Relaxed surfaces of Rb3NaCr2O8 (P-3m1)

Miller indices refer to the conventional cell with roughly a = 6.1 Å, c = 7.9 Å. A slab's termination, or an adsorbate's site, needn't be the most stable one. Unless it was free, the lattice is the bulk crystal's, which may come from another functional.

A (11-20) slab (8 Cr, 4 Na, 32 O and 12 Rb atoms), relaxed in r2SCAN:
56
Lattice="7.7589 0 0 0 10.3099 0 0 0 27.5083" pbc="T T F"
O 5.461 1.113 8.001
O 2.298 9.197 8.001
Rb 2.536 1.491 9.091
Rb 5.223 8.819 9.091
Cr 5.965 1.918 9.309
O 7.588 2.088 9.333
O 0.171 8.222 9.333
Cr 1.794 8.392 9.309
O 5.263 3.422 9.351
O 2.496 6.888 9.351
Na 3.879 5.155 9.522
Rb 0 5.155 9.693
O 5.445 1.055 10.639
O 2.314 9.255 10.639
O 2.371 4.123 10.876
O 5.388 6.187 10.876
Na 3.879 0 12.193
O 2.326 1.817 12.243
Cr 1.819 3.382 12.247
Cr 5.94 6.928 12.247
O 5.433 8.493 12.243
Rb 0 0 12.267
Rb 5.181 3.447 12.304
O 0.201 3.47 12.307
O 7.558 6.84 12.307
Rb 2.578 6.863 12.304
O 2.466 4.146 13.557
O 5.293 6.164 13.557
O 5.293 1.009 13.952
O 2.466 9.301 13.952
Rb 2.578 1.708 15.204
O 7.558 1.685 15.201
Rb 0 5.155 15.241
O 0.201 8.625 15.201
Rb 5.181 8.602 15.204
Cr 5.94 1.773 15.261
O 5.433 3.338 15.265
Na 3.879 5.155 15.315
O 2.326 6.972 15.265
Cr 1.819 8.537 15.261
O 5.388 1.032 16.632
O 2.371 9.277 16.632
O 2.314 4.1 16.87
O 5.445 6.21 16.87
Rb 0 0 17.816
Na 3.879 0 17.986
O 2.496 1.733 18.157
O 0.171 3.067 18.176
Cr 1.794 3.237 18.199
Cr 5.965 7.073 18.199
O 7.588 7.243 18.176
O 5.263 8.577 18.157
Rb 5.223 3.664 18.417
Rb 2.536 6.646 18.417
O 2.298 4.042 19.507
O 5.461 6.268 19.507

A (01-11) slab (12 Cr, 6 Na, 48 O and 18 Rb atoms), relaxed in r2SCAN:
84
Lattice="9.7792 0 0 3.6232 11.3401 0 0 0 28.7811" pbc="T T F"
Rb 5.506 7.51 8.034
Rb 3.757 2.06 8.056
O 6.368 10.472 8.116
O 4.544 4.814 8.29
Rb 3.71 11.326 8.54
O 3.276 8.541 9.195
O 1.392 2.468 9.303
Cr 6.847 10.307 9.685
Cr 5.119 4.647 9.812
O 4.464 0.01 10.002
O 6.424 5.646 10.007
O 7.297 8.746 9.972
O 5.518 3.057 10.06
O 9.597 4.531 10.088
Na 8.549 6.648 10.137
O 10.613 7.775 10.095
O 8.714 1.986 10.199
O 11.39 10.351 10.206
Na 6.58 1.021 10.315
Cr 11.885 8.776 10.312
Cr 10.026 2.98 10.353
O 5.573 10.681 10.633
O 3.993 5.07 10.904
O 12.464 8.537 11.842
O 10.564 2.861 11.913
Rb 11.403 5.746 12.103
Rb 7.435 3.876 12.242
Rb 9.236 9.543 12.173
Rb 9.559 0.065 12.297
Rb 3.578 2.014 12.265
Rb 5.481 7.593 12.269
O 8.368 6.705 12.461
O 6.335 1.089 12.594
O 7.024 10.322 13.594
O 5.272 4.49 13.861
Cr 6.851 0.911 14.148
Cr 8.71 6.611 14.074
O 3.568 6.515 14.34
O 1.698 0.876 14.42
O 8.132 1.922 14.401
Na 10.304 2.989 14.416
O 2.688 3.976 14.381
O 9.113 5.055 14.441
O 9.993 7.595 14.4
Na 12.156 8.581 14.365
O 4.549 9.648 14.38
O 10.983 10.694 14.361
Cr 5.83 10.66 14.633
Cr 3.971 4.959 14.707
O 7.41 7.081 14.921
O 5.657 1.248 15.187
O 6.346 10.482 16.187
O 4.313 4.866 16.32
Rb 9.278 0.165 16.484
Rb 7.2 3.978 16.513
Rb 5.246 7.695 16.539
Rb 9.103 9.557 16.516
Rb 3.446 2.028 16.609
Rb 11.057 5.825 16.678
O 9.996 3.034 16.939
O 11.896 8.709 16.868
O 8.688 6.501 17.877
O 7.108 0.89 18.148
Cr 12.435 8.591 18.428
Cr 10.575 2.794 18.469
Na 6.101 10.55 18.466
O 1.291 1.22 18.575
Na 4.132 4.923 18.644
O 3.967 9.584 18.582
O 2.068 3.795 18.686
O 3.084 7.04 18.693
O 7.163 8.513 18.721
O 4.594 0.221 18.779
O 5.384 2.825 18.809
O 6.257 5.925 18.774
Cr 7.562 6.924 18.969
Cr 5.834 1.264 19.096
O 11.289 9.102 19.479
O 9.405 3.029 19.586
Rb 8.971 0.244 20.241
O 8.137 6.757 20.491
O 6.313 1.098 20.665
Rb 7.175 4.06 20.747
Rb 8.924 9.51 20.725

A (0001) slab (8 Cr, 4 Na, 32 O and 12 Rb atoms), relaxed in r2SCAN with the first 26 atoms held:
56
Lattice="5.9524 0 0 0 10.3099 0 0 0 31.4179" pbc="T T F"
Rb 2.976 1.718 13.13
Rb 0 6.873 13.13
O 0 1.89 13.326
O 1.34 4.21 13.326
O 4.613 4.21 13.326
O 2.976 7.045 13.326
O 1.636 9.365 13.326
O 4.316 9.365 13.326
Cr 0 3.437 13.901
Cr 2.976 8.592 13.901
O 0 3.437 15.522
O 2.976 8.592 15.522
Rb 0 0 15.709
Rb 2.976 5.155 15.709
O 2.976 1.718 15.896
O 0 6.873 15.896
Cr 2.976 1.718 17.517
Cr 0 6.873 17.517
O 1.636 0.945 18.092
O 4.316 0.945 18.092
O 2.976 3.265 18.092
O 1.34 6.1 18.092
O 4.613 6.1 18.092
O 0 8.42 18.092
Rb 0 3.437 18.288
Rb 2.976 8.592 18.288
O 2.976 1.377 8.149
O 0 7.229 8.216
Rb 0 10.171 8.216
Cr 2.976 1.591 9.754
Cr 0 6.969 9.81
O 2.976 3.171 10.198
O 1.331 6.14 10.315
O 4.622 6.14 10.315
O 1.624 0.872 10.385
O 4.329 0.872 10.385
Rb 0 3.515 10.415
O 0 8.461 10.537
Rb 2.976 8.507 10.586
Na 2.976 5.135 11.721
Na 0 0.016 11.921
Na 2.976 5.139 19.497
Na 0 0.02 19.696
Rb 0 6.958 20.832
O 2.976 7.004 20.881
Rb 2.976 1.64 21.003
O 1.353 4.283 21.033
O 4.6 4.283 21.033
O 1.646 9.325 21.103
O 4.307 9.325 21.103
O 0 1.984 21.22
Cr 2.976 8.496 21.607
Cr 0 3.564 21.663
Rb 2.976 5.294 23.202
O 2.976 8.236 23.202
O 0 3.778 23.269

A (10-11) slab (12 Cr, 6 Na, 48 O and 18 Rb atoms), relaxed in r2SCAN:
84
Lattice="9.7792 0 0 -3.6232 11.3401 0 0 0 28.7811" pbc="T T F"
Na 3.054 1.017 8.294
O 0.94 0.363 8.519
O -1.313 5.829 8.474
Rb 0.228 3.432 8.722
Rb -1.481 8.698 8.698
O 4.506 11.003 8.702
O 5.982 5.036 9.063
O 0.583 10.94 9.479
Cr 5.841 11.298 9.54
O 3.329 2.712 9.644
O 2.453 5.257 9.643
Cr 7.402 5.487 9.673
O 1.528 8.433 9.683
Rb 6.101 1.918 10.339
Rb 4.222 7.455 10.253
O 6.279 9.971 10.432
Cr 1.1 9.757 10.523
O 9.187 1.226 10.57
Cr 2.928 4.02 10.587
O 8.04 4.266 10.606
O 7.214 6.852 10.605
O 2.334 10.301 11.432
O 1.624 3.593 11.514
Rb 0.457 6.401 11.451
O -0.185 9.334 11.484
Rb 2.284 0.721 11.588
O 4.158 4.463 11.55
Na -0.529 2.962 12.248
Na -2.364 8.619 12.201
Rb 4.596 10.825 12.883
O 7.097 2.256 13.016
Rb 6.401 5.178 12.983
O 5.229 7.925 12.995
O 4.525 1.494 13.053
O 2.673 7.111 13.053
O -2.215 10.396 13.828
O 0.644 1.622 13.87
O -0.336 4.726 13.862
O -1.154 7.277 13.852
Cr 5.81 1.859 13.972
Cr 3.952 7.518 13.964
Rb 2.545 3.956 14.378
Rb 0.709 9.581 14.403
Cr 1.067 0.339 14.809
Cr -0.698 6.019 14.817
O 6.233 0.575 14.911
O 4.408 6.261 14.929
O 3.591 8.811 14.919
O 5.469 3.141 14.954
O 2.352 0.703 15.728
O 0.581 6.426 15.729
O 7.804 5.612 15.787
Rb 6.633 8.36 15.798
O 5.936 11.282 15.765
Rb 8.437 2.712 15.898
Na 3.783 10.576 16.533
Na 5.618 4.918 16.58
Rb 4.593 1.476 17.193
O -0.904 9.074 17.231
O 0.92 3.237 17.349
O 3.439 4.203 17.297
Rb 2.798 7.137 17.33
O 1.631 9.944 17.267
O 7.47 0.971 18.211
O 5.819 6.685 18.176
O 4.993 9.271 18.175
Cr 0.326 9.518 18.194
O 6.754 3.566 18.349
Cr 2.154 3.78 18.258
Rb 0.776 0.279 18.442
Rb -0.968 6.083 18.528
O 1.726 5.104 19.098
Cr 5.632 8.05 19.108
O 0.801 8.281 19.138
O -0.075 10.825 19.137
Cr 7.192 2.239 19.241
O 2.671 2.598 19.302
O 7.052 8.502 19.718
O 8.527 2.535 20.079
Rb 4.735 4.84 20.083
Rb 3.026 10.106 20.059
O 5.937 1.834 20.262
O 4.567 7.708 20.307
Na 3.823 1.181 20.487
